Relaxed crystal structures

CsRhF4 (I4/mcm), relaxed in r2SCAN:
{"group": "I4/mcm", "cell": {"a": 5.417, "c": 13.49}, "sites": [["Cs", "4b", 0, 0.5, 0.25], ["Rh", "4c", 0, 0, 0], ["F", "8f", 0, 0, 0.1456], ["F", "8h", 0.1727, 0.6727, 0]]}

CsTlF4 (I4/mcm), relaxed in r2SCAN:
{"group": "I4/mcm", "cell": {"a": 5.93, "c": 13.617}, "sites": [["Cs", "4b", 0, 0.5, 0.25], ["Tl", "4c", 0, 0, 0], ["F", "8f", 0, 0, 0.1534], ["F", "8h", 0.1683, 0.6683, 0]]}

AgInF4 (P21/c), relaxed in r2SCAN:
{"group": "P2_1/c", "cell": {"a": 5.881, "b": 5.34, "c": 5.655, "beta": 98}, "sites": [["In", "2a", 0, 0, 0], ["Ag", "2d", 0.5, 0, 0.5], ["F", "4e", 0.8838, 0.1816, 0.293], ["F", "4e", 0.3137, 0.1478, 0.1145]]}

CdPtF4 (I4/mcm), relaxed in r2SCAN:
{"group": "I4/mcm", "cell": {"a": 5.5, "c": 10.589}, "sites": [["Cd", "4a", 0, 0, 0.25], ["Pt", "4d", 0, 0.5, 0], ["F", "16l", 0.1712, 0.6712, 0.1405]]}

RbRhF4 (C2/c), relaxed in r2SCAN:
{"group": "I2/a", "cell": {"a": 13.151, "b": 5.251, "c": 5.223, "beta": 92.07}, "sites": [["Rb", "4e", 0.25, 0.5185, 0], ["Rh", "4a", 0, 0, 0], ["F", "8f", 0.147, 0.0607, 0.9833], ["F", "8f", 0.9658, 0.3297, 0.1672]]}

CsRhF4 (C2/c), relaxed in r2SCAN:
{"group": "I2/a", "cell": {"a": 13.578, "b": 5.387, "c": 5.366, "beta": 91.3}, "sites": [["Cs", "4e", 0.25, 0.515, 0], ["Rh", "4a", 0, 0, 0], ["F", "8f", 0.1435, 0.0437, 0.9905], ["F", "8f", 0.976, 0.323, 0.1755]]}

KRhF4 (C2/c), relaxed in r2SCAN:
{"group": "I2/a", "cell": {"a": 12.847, "b": 5.117, "c": 5.171, "beta": 90.17}, "sites": [["K", "4e", 0.25, 0.5145, 0], ["Rh", "4a", 0, 0, 0], ["F", "8f", 0.1487, 0.0761, 0.9584], ["F", "8f", 0.958, 0.3348, 0.1678]]}

TlRhF4 (C2/c), relaxed in r2SCAN:
{"group": "I2/a", "cell": {"a": 13.174, "b": 5.19, "c": 5.207, "beta": 89.87}, "sites": [["Tl", "4e", 0.25, 0.5175, 0], ["Rh", "4a", 0, 0, 0], ["F", "8f", 0.1438, 0.0968, 0.9643], ["F", "8f", 0.9595, 0.3272, 0.1744]]}

RbIrF4 (C2/c), relaxed in r2SCAN:
{"group": "I2/a", "cell": {"a": 13.341, "b": 5.288, "c": 5.185, "beta": 92.39}, "sites": [["Rb", "4e", 0.25, 0.5145, 0], ["Ir", "4a", 0, 0, 0], ["F", "8f", 0.1475, 0.0587, 0.9807], ["F", "8f", 0.9605, 0.332, 0.1613]]}
